Relaxed structures: amorphous Sb41Ga15Si13Te31

A learned potential made each cell by melting and quenching, and DFT then relaxed it at 0 K.

A cell of the glass, with its volume free (15 Ga, 41 Sb, 13 Si and 31 Te atoms), relaxed in r2SCAN+rVV10:
100
Lattice="14.614 0 0 0 14.614 0 0 0 14.614" pbc="T T T"
Sb 5.824 5.643 0.073
Sb 10.354 9.174 0.074
Ga 5.505 1.798 0.405
Te 11.639 0.682 0.666
Sb 13.505 11.707 0.656
Sb 9.298 11.742 1.015
Te 3.087 13.22 1.152
Te 13.984 7.688 1.282
Te 7.355 3.169 1.743
Si 12.339 9.598 1.651
Ga 2.526 9.412 1.827
Sb 8.631 7.607 1.877
Si 11.503 12.959 1.879
Si 4.306 0.66 2.126
Te 10.224 5.208 2.067
Te 14.238 3.86 2.224
Sb 3.065 6.775 2.202
Sb 8.539 0.504 2.277
Sb 4.937 10.497 2.282
Ga 12.655 5.908 2.728
Ga 12.689 1.77 2.817
Sb 3.071 2.86 2.87
Te 5.444 7.786 3.384
Si 2.07 12.842 3.442
Te 0.801 10.645 3.499
Sb 0.216 0.102 3.736
Sb 6.133 14.252 3.667
Sb 7.673 11.246 4.104
Sb 11.912 9.781 4.198
Sb 5.384 4.02 4.282
Ga 11.533 12.466 4.309
Sb 9.242 8.761 4.467
Sb 10.631 1.789 4.558
Te 1.561 6.526 4.597
Ga 10.461 4.474 4.843
Si 5.639 1.616 5.222
Sb 1.652 2.097 5.283
Te 12.541 5.992 5.287
Ga 3.692 13.018 5.312
Sb 3.17 8.711 5.551
Sb 9.321 12.86 5.818
Sb 13.585 13.312 5.831
Si 3.701 0.684 6.127
Te 5.487 11.177 6.099
Sb 8.307 5.402 6.179
Sb 3.401 4.559 6.528
Sb 12.617 1.292 6.636
Te 7.212 1.284 7.269
Sb 1.046 9.547 7.439
Te 4.505 7.025 7.483
Te 7.606 9.006 7.579
Te 2.442 11.968 7.792
Te 11.54 8.391 7.933
Si 7.87 3.654 8.058
Sb 9.574 11.122 8.163
Sb 4.557 0.859 8.605
Sb 9.28 6.844 8.577
Te 0.699 1.18 8.741
Te 0.372 5.908 8.723
Si 3.984 3.364 8.831
Te 11.778 4.213 8.871
Si 11.92 0.237 8.988
Te 12.679 12.407 9.122
Ga 0.618 13.173 9.23
Te 7.257 12.477 9.429
Ga 6.097 4.188 9.599
Sb 2.252 8.054 9.626
Ga 9.525 3.19 9.794
Ga 13.019 7.4 9.849
Ga 6.62 9.779 9.9
Te 9.697 0.515 10.064
Ga 2.247 2.767 10.389
Si 13.412 1.21 10.502
Te 6.189 6.593 10.681
Te 4.245 10.265 10.845
Si 13.094 3.49 10.913
Si 0.627 4.48 10.864
Te 14.504 9.357 10.906
Sb 6.42 2.242 11.42
Te 8.629 9.466 11.553
Te 1.486 13.004 11.704
Si 8.013 11.883 11.805
Te 11.942 6.841 12.246
Sb 2.932 1.026 12.297
Sb 8.802 3.448 12.386
Te 12.067 11.249 12.747
Sb 13.788 14.366 12.72
Sb 7.952 6.136 12.865
Sb 1.526 5.64 13.017
Sb 5.695 12.264 13.042
Ga 14.484 7.703 13.084
Sb 4.217 8.215 13.058
Sb 9.93 13.147 13.121
Sb 4.584 3.44 13.197
Sb 11.965 4.137 13.159
Te 1.897 9.797 13.939
Ga 14.49 3.846 14.129
Te 7.216 14.513 14.247
Sb 0.924 1.407 14.293
Sb 6.266 9.786 14.487

A cell of the glass, with its volume free (15 Ga, 41 Sb, 13 Si and 31 Te atoms), relaxed in r2SCAN+rVV10:
100
Lattice="14.7865 0 0 0 14.7865 0 0 0 14.7865" pbc="T T T"
Sb 3.357 5.884 0.079
Sb 12.638 14.6 0.122
Sb 11.26 2.393 0.822
Te 13.17 10.161 0.793
Te 14.399 5.854 0.879
Te 10.519 6.587 0.911
Sb 2.791 3.184 1.171
Ga 6.849 14.129 1.239
Te 9.426 14.001 1.549
Ga 12.246 4.695 1.813
Te 2.087 11.644 1.792
Sb 8.691 10.706 1.922
Ga 4.734 11.407 1.888
Sb 2.699 14.483 1.939
Te 8.623 3.723 1.989
Sb 7.956 7.894 2.09
Te 5.286 4.832 2.186
Sb 2.448 7.656 2.419
Sb 5.116 8.894 2.622
Ga 11.255 10.525 2.672
Si 11.4 1.723 3.355
Te 5.229 13.623 3.35
Sb 1.341 3.821 3.566
Si 3.366 5.521 3.696
Si 9.407 0.473 3.781
Te 13.51 0.471 3.814
Sb 7.237 1.993 3.782
Sb 13.03 12.372 3.832
Ga 9.4 4.933 4.297
Si 9.118 7.329 4.36
Sb 11.485 8.483 4.447
Ga 1.952 11.151 4.445
Te 11.905 4.03 4.48
Sb 7.637 11.575 4.535
Te 2.909 1.932 4.905
Sb 14.516 9.876 5.172
Sb 0.379 7.1 5.289
Te 4.146 9.839 5.297
Si 9.237 13.469 5.293
Si 11.324 12.519 5.742
Sb 1.484 13.396 5.873
Sb 4.496 5.482 6.027
Ga 2.913 7.585 6.043
Te 8.034 3.472 6.134
Sb 7.441 7.804 6.283
Si 10.819 10.249 6.258
Si 8.51 10.153 6.514
Ga 2.857 3.594 6.992
Te 4.052 13.321 7.033
Sb 10.274 1.54 7.113
Sb 14.747 11.603 7.523
Te 12.401 14.004 7.544
Sb 8.122 14.434 7.451
Sb 0.329 3.769 7.877
Sb 14.518 6.586 8.057
Sb 9.386 6.686 8.136
Te 11.867 9.813 8.615
Te 4.48 2.491 8.748
Sb 2.332 7.696 8.684
Si 8.112 10.659 8.767
Ga 4.154 11.552 9.033
Ga 3.445 0.152 9.097
Te 5.872 9.589 9.321
Ga 11.35 12.405 9.381
Si 8.95 12.804 9.359
Te 0.835 0.039 9.548
Si 9.599 8.932 9.478
Te 1.728 10.375 9.451
Si 10.033 2.322 9.598
Te 11.543 4.368 9.816
Sb 7.304 5.824 9.972
Sb 7.617 2.976 10.365
Sb 0.699 4.145 10.707
Te 4.526 13.342 10.881
Sb 3.763 6.89 11.083
Sb 12.933 12.629 11.542
Te 8.23 13.94 11.483
Ga 10.18 0.897 11.558
Sb 1.061 12.944 11.648
Sb 2.767 2.388 11.728
Ga 9.926 8.559 11.821
Te 12.584 8.197 12.128
Sb 13.413 2.665 12.16
Si 12.31 0.219 12.398
Sb 4.022 9.558 12.359
Te 8.543 6.414 12.454
Sb 11.044 4.721 12.587
Sb 1.378 6.709 12.73
Te 4.697 4.156 12.785
Sb 8.903 2.798 12.956
Ga 12.051 10.679 13.204
Te 9.459 10.612 13.357
Te 1.506 9.381 13.687
Sb 0.847 2.263 13.97
Sb 4.063 14.514 14.114
Te 5.515 8.095 14.253
Te 5.828 12.213 14.395
Sb 0.62 14.269 14.35
Te 6.164 1.48 14.74
Ga 12.72 7.686 14.775

A cell of the glass, with its volume free (15 Ga, 41 Sb, 13 Si and 31 Te atoms), relaxed in r2SCAN+rVV10:
100
Lattice="14.6008 0 0 0 14.6008 0 0 0 14.6008" pbc="T T T"
Sb 10.845 5.185 0.112
Sb 6.962 6.634 0.136
Ga 12.19 9.044 0.188
Te 14.201 3.717 0.406
Si 8.864 0.278 0.547
Sb 9.828 7.849 0.619
Sb 5.987 10.296 0.637
Te 0.546 14.014 0.643
Ga 1.496 1.928 0.861
Sb 4.904 4.682 1.023
Si 8.173 2.474 1.074
Sb 5.012 13.026 1.167
Te 14.153 7.828 1.456
Te 12.486 11.417 1.559
Sb 3.782 8.089 1.791
Si 9.899 11.309 1.819
Sb 12.283 1.579 1.881
Sb 5.779 2.171 2.13
Sb 10.207 3.536 2.406
Sb 2.564 5.521 2.54
Si 9.194 13.477 2.453
Sb 7.004 5.738 2.891
Sb 12.553 6.029 2.995
Sb 9.176 9.137 3.107
Ga 1.462 13.825 3.129
Sb 2.331 10.15 3.229
Si 3.493 12.511 3.243
Te 2.017 1.892 3.475
Sb 5.884 8.254 3.71
Sb 13.896 9.916 3.696
Te 10.889 14.559 3.881
Te 7.269 12.794 4.001
Sb 0.336 6.075 4.545
Sb 11.532 8.326 4.541
Sb 5.755 3.127 4.872
Ga 3.678 4.969 4.914
Ga 0.381 3.479 5.033
Te 14.442 12.896 4.953
Te 12.571 2.655 5.521
Sb 8.602 2.971 5.461
Te 9.373 5.695 5.518
Si 3.976 13.138 5.482
Ga 2.749 9.344 5.782
Te 4.526 7.259 5.986
Te 11.211 11.708 6.125
Sb 5.868 0.296 6.221
Ga 8.622 12.034 6.16
Te 4.814 10.971 6.567
Ga 11.628 4.784 6.71
Te 2.269 3.82 6.815
Si 10.53 9.37 6.788
Sb 1.833 14.006 6.829
Te 8.014 9.516 6.853
Sb 13.411 6.756 6.956
Sb 0.553 9.684 7.391
Ga 8.329 3.081 8.113
Te 7.537 13.419 8.283
Sb 11.713 0.169 8.402
Te 4.096 0.883 8.431
Te 6.435 4.898 8.623
Sb 8.985 6.731 8.827
Te 11.546 8.322 8.845
Te 1.629 11.993 8.876
Te 13.865 1.836 9.04
Ga 3.98 10.636 9.114
Te 10.539 4.303 9.151
Sb 0.306 5.636 9.233
Si 8.24 1.06 9.448
Sb 3.749 7.981 9.372
Sb 12.586 12.245 9.52
Sb 1.006 8.368 9.981
Sb 9.789 11.519 9.971
Te 3.129 4.091 10.212
Si 10.258 0.658 10.541
Ga 4.827 14.226 10.633
Te 5.649 11.64 10.915
Sb 5.695 4.435 11.315
Te 6.67 1.402 11.458
Te 8.448 7.517 11.54
Ga 13.514 1.421 11.613
Te 13.266 5.54 11.606
Si 9.767 13.348 11.741
Ga 10.004 9.653 11.85
Sb 13.877 13.343 11.886
Sb 4.744 7.475 12.044
Te 2.694 0.125 12.146
Te 12.585 9.364 12.287
Sb 11.021 2.35 12.352
Si 14.519 3.494 12.48
Si 2.165 4.172 12.516
Ga 4.604 10.096 12.956
Te 2.294 6.619 13.262
Te 2.069 10.59 13.294
Sb 7.657 13.492 13.28
Sb 11.616 12.897 13.483
Sb 8.272 4.245 13.652
Sb 3.587 2.346 13.798
Sb 8.652 10.865 14.128
Ga 2.789 12.924 14.202
Si 11.031 0.649 14.362

A cell of the glass, with its volume free (15 Ga, 41 Sb, 13 Si and 31 Te atoms), relaxed in r2SCAN+rVV10:
100
Lattice="14.7016 0 0 0 14.7016 0 0 0 14.7016" pbc="T T T"
Te 0.677 1.227 0.024
Sb 13.027 5.478 0.108
Sb 5.106 7.792 0.223
Ga 4.895 13.287 0.31
Si 2.515 7.194 0.353
Sb 8.728 12.106 0.464
Te 8.87 2.761 0.869
Te 2.431 12.417 1.009
Sb 13.562 9.517 1.338
Te 4.915 0.937 1.575
Ga 7.112 4.618 1.626
Te 6.27 11.495 1.612
Ga 2.418 0.238 1.868
Te 10.093 14.125 1.939
Te 1.957 3.936 2.287
Sb 13.852 12.149 2.521
Si 2.267 6.426 2.606
Si 9.983 3.918 2.828
Sb 12.492 4.503 2.809
Te 13.066 1.717 2.94
Te 8.871 6.205 2.904
Te -0.001 7.453 3.351
Si 11.389 12.508 3.385
Te 9.887 10.479 3.592
Te 5.496 3.874 3.719
Te 3.439 9.696 3.659
Sb 4.634 6.938 3.778
Ga 0.67 2.571 4.155
Te 1.729 0.23 4.347
Sb 7.654 1.05 4.721
Sb 11.763 8.883 4.961
Ga 1.28 9.06 5.017
Si 11.832 1.239 5.187
Sb 9.816 2.913 5.268
Te 0.107 11.345 5.286
Si 11.299 13.681 5.409
Ga 4.749 10.828 5.649
Te 5.17 13.392 5.613
Te 6.978 9.447 5.8
Sb 6.986 4.798 5.955
Sb 8.779 13.45 5.963
Te 14.615 3.734 6.33
Sb 4.447 6.045 6.618
Sb 9.975 7.229 6.691
Si 12.844 10.461 6.758
Si 13.233 1.771 7.044
Sb 3.719 1.995 6.968
Te 1.345 7.646 7.189
Sb 6.604 2.234 7.278
Ga 12.279 12.737 7.41
Ga 8.18 11.063 7.524
Te 14.582 14.257 7.528
Te 3.105 11.258 7.764
Te 12.282 6.495 8.152
Sb 5.637 8.152 8.221
Ga 13.797 8.768 8.205
Ga 5.057 13.005 8.267
Sb 10.241 9.635 8.468
Te 2.945 4.077 8.814
Sb 8.619 14.406 8.793
Sb 7.771 6.389 8.937
Te 9.83 3.389 8.954
Ga 12.289 2.481 9.204
Te 3.825 0.388 9.258
Si 7.118 12.311 9.27
Si 10.976 13.329 9.382
Sb 2.474 9.315 9.805
Ga 0.057 0.138 10.079
Si 8.956 8.201 10.329
Sb 14.492 10.201 10.379
Sb 1.227 2.492 10.557
Sb 6.09 2.752 10.603
Sb 13.691 4.232 10.736
Sb 4.644 6.702 10.799
Te 12.213 0.329 10.906
Sb 8.727 1.678 11.044
Te 10.716 11.441 11.049
Sb 11.166 7.039 11.147
Sb 1.763 6.31 11.191
Ga 8.005 11.586 11.41
Te 1.718 13.449 11.633
Sb 6.887 5.239 11.861
Te 3.847 10.561 12.02
Sb 9.996 4.545 12.084
Si 7.686 9.259 12.076
Sb 14.434 8.117 12.309
Si 5.416 8.602 12.383
Sb 5.357 13.792 12.465
Ga 2.411 1.307 12.674
Sb 8.133 13.762 12.917
Sb 12.41 3.2 13.11
Sb 4.967 1.82 13.256
Sb 11.469 8.907 13.499
Te 1.717 5.095 13.759
Ga 0.557 13.307 14.008
Te 12.953 12.15 14.3
Sb 5.342 5 14.414
Sb 10.247 6.42 14.435
Sb 1.247 9.391 14.373
Sb 8.756 9.048 14.462

A cell of the glass, with its volume free (15 Ga, 41 Sb, 13 Si and 31 Te atoms), relaxed in r2SCAN+rVV10:
100
Lattice="14.7268 0 0 0 14.7268 0 0 0 14.7268" pbc="T T T"
Sb 3.232 3.514 0.139
Sb 12.473 8.142 0.237
Si 7.262 5.382 0.392
Te 3.543 13.331 0.499
Si 9.103 6.716 0.847
Te 10.744 13.472 0.802
Te 0.929 6.682 1.183
Sb 5.436 8.526 1.38
Sb 11.443 5.761 1.536
Ga 1.635 11.954 1.586
Sb 11.86 1.687 2.096
Sb 8.21 13.903 2.122
Sb 3.507 5.537 2.224
Si 9.265 10.012 2.213
Si 7.894 8.103 2.278
Te 6.43 4.436 2.578
Sb 11.831 9.633 2.646
Te 14.438 13.331 2.625
Sb 14.038 3.359 2.816
Sb 1.322 1.322 3.241
Te 9.763 3.273 3.287
Te 4.914 0.744 3.437
Te 2.453 10.088 3.428
Si 8.562 11.792 3.608
Te 6.101 11.194 3.764
Ga 8.992 0.784 4.109
Sb 11.518 7.125 4.18
Sb 7.516 6.477 4.307
Te 11.551 14.578 4.298
Te 2.497 3.964 4.381
Te 14.28 6.933 4.707
Sb 4.879 7.611 4.7
Ga 4.847 13.32 4.905
Ga 0.472 9.322 5.13
Si 2.796 12.033 5.135
Ga 0.564 12.97 5.114
Ga 4.514 2.502 5.365
Ga 11.013 4.473 5.38
Sb 13.58 3.75 5.633
Sb 9.127 8.979 5.819
Sb 0.912 0.664 6.033
Te 6.864 3.498 6.021
Sb 9.856 11.797 5.966
Si 7.683 1.12 6.102
Te 13.735 11.157 6.209
Sb 6.177 9.643 6.29
Sb 12.869 1.085 6.515
Si 6.135 14.158 6.768
Sb 3.601 6.238 6.954
Te 1.906 8.593 7.327
Sb 3.526 10.973 7.434
Te 9.68 1.435 7.678
Te 3.443 2.458 7.766
Sb 9.753 4.797 7.757
Sb 7.916 12.735 7.947
Te 9.598 7.743 8.337
Sb 12.471 8.471 8.536
Ga 4.816 0.37 8.561
Te 12.452 5.07 8.579
Sb 5.808 7.026 8.591
Sb 11.437 11.199 9.017
Te 2.591 13.604 9.004
Ga 8.582 0.076 9.664
Sb 5.955 4.262 9.653
Te 1.584 5.32 9.686
Sb 6.698 10.853 9.708
Te 13.883 1.624 9.75
Ga 12.248 3.581 10.737
Sb 6.262 0.779 10.76
Sb 2.457 10.034 10.832
Te 9.285 10.289 10.752
Te 13.584 11.737 10.753
Sb 4.277 7.797 10.882
Sb 9.736 2.811 11.101
Ga 3.689 4.491 11.14
Si 3.259 12.499 11.222
Ga 13.147 14.257 11.196
Te 13.161 8.159 11.257
Te 10.442 13.845 11.372
Sb 7.98 5.066 11.558
Ga 0.325 6.35 11.719
Te 2.983 1.94 11.761
Sb 5.833 12.817 11.751
Ga 0.466 2.2 12.029
Sb 6.726 8.31 12.337
Te 13.693 4.235 12.909
Ga 1.879 13.097 13.2
Si 3.736 5.584 13.326
Te 14.442 0.052 13.491
Sb 9.945 8.006 13.501
Si 1.83 6.964 13.552
Sb 2.763 9.405 13.626
Si 7.486 3.624 13.701
Sb 9.012 14.681 13.658
Sb 9.904 2.656 13.959
Si 5.638 6.748 14.167
Sb 6.178 10.564 14.159
Te 0.418 10.899 14.175
Sb 9.086 10.641 14.386
Te 5.686 2.046 14.501

A cell of the glass, with its volume free (15 Ga, 41 Sb, 13 Si and 31 Te atoms), relaxed in r2SCAN+rVV10:
100
Lattice="14.5852 0 0 0 14.5852 0 0 0 14.5852" pbc="T T T"
Te 13.369 7.222 0.046
Te 14.582 12.449 0.324
Ga 13.097 1.93 0.572
Ga 4.794 4.372 0.566
Ga 0.832 8.628 0.634
Sb 2.775 6.371 0.73
Te 5.106 12.816 0.903
Ga 5.089 7.622 1.007
Sb 10.751 10.487 1.089
Sb 0.728 3.268 1.156
Sb 2.379 0.96 1.381
Te 6.821 5.726 1.69
Sb 8.142 9.528 1.743
Te 8.802 13.949 1.923
Si 4.222 2.592 2.156
Te 10.438 5.775 2.237
Sb 2.968 11.492 2.351
Ga 7.141 11.941 2.384
Ga 12.726 7.015 2.553
Te 11.603 1.715 2.827
Te 0.758 9.495 3.079
Sb 5.864 0.923 3.414
Te 7.989 2.925 3.546
Sb 2.591 6.528 3.616
Sb 11.008 11.942 3.569
Te 5.261 8.31 3.69
Si 3.672 4.127 3.801
Ga 11.652 4.162 3.815
Sb 14.322 13.156 3.789
Sb 2.515 13.922 3.834
Ga 6 4.732 4.058
Sb 11.744 9.066 4.126
Te 14.096 5.32 4.159
Sb 14.007 1.393 4.305
Si 4.461 10.603 4.326
Sb 8.876 8.404 4.354
Te 6.485 12.095 5.017
Ga 9.122 10.882 5.311
Te 2.711 2.994 5.836
Si 8.768 2.478 5.934
Te 9.369 0.007 5.987
Sb 4.918 1.297 6.154
Te 10.809 3.923 6.311
Te 2.993 10.163 6.345
Te 6.414 5.577 6.521
Sb 13.203 9.432 6.599
Sb 13.398 12.917 6.594
Sb 0.363 7.068 6.687
Sb 12.486 1.165 6.794
Sb 3.181 12.922 6.888
Ga 6.734 2.997 7.102
Sb 3.556 6.227 7.158
Te 9.645 7.204 7.372
Si 9.909 10.963 7.702
Te 14.532 2.628 8.244
Si 11.16 9.044 8.186
Sb 0.888 13.423 8.486
Ga 14.396 5.292 8.584
Sb 4.542 8.455 8.766
Sb 11.409 12.703 8.914
Sb 9.121 14.457 8.855
Te 7.729 10.927 9.018
Sb 1.632 8.399 9.145
Sb 5.03 13.468 9.099
Sb 2.48 4.69 9.504
Sb 7.745 7.23 9.47
Te 6.686 2.755 9.639
Sb 0.213 10.84 9.764
Te 3.443 1.09 9.944
Sb 8.836 4.53 10.02
Te 10.722 1.836 10.082
Si 11.57 8.334 10.429
Te 12.604 5.971 10.485
Te 4.409 11.365 10.909
Sb 4.645 6.539 11.07
Si 9.336 8.273 11.255
Si 8.917 10.614 11.276
Sb 13.778 2.86 11.429
Ga 10.99 11.865 11.437
Te 13.895 0.044 11.507
Sb 1.851 6.719 11.542
Si 1.973 11.355 11.647
Te 7.189 14.251 11.834
Te 12.703 9.949 12.088
Ga 9.667 0.901 12.373
Si 8.051 4.646 12.543
Sb 5.491 3.901 12.647
Sb 3.077 0.756 12.818
Ga 1.271 13.324 12.818
Sb 1.718 3.366 12.962
Si 10.886 13.573 13.131
Te 6.11 8.306 13.186
Sb 7.358 11.645 13.184
Te 2.543 9.598 13.433
Sb 8.682 7.059 13.515
Te 11.887 3.826 13.722
Sb 5.79 1.097 13.901
Sb 9.228 2.896 14.092
Ga 12.923 14.343 14.091
Si 9.486 12.473 14.569
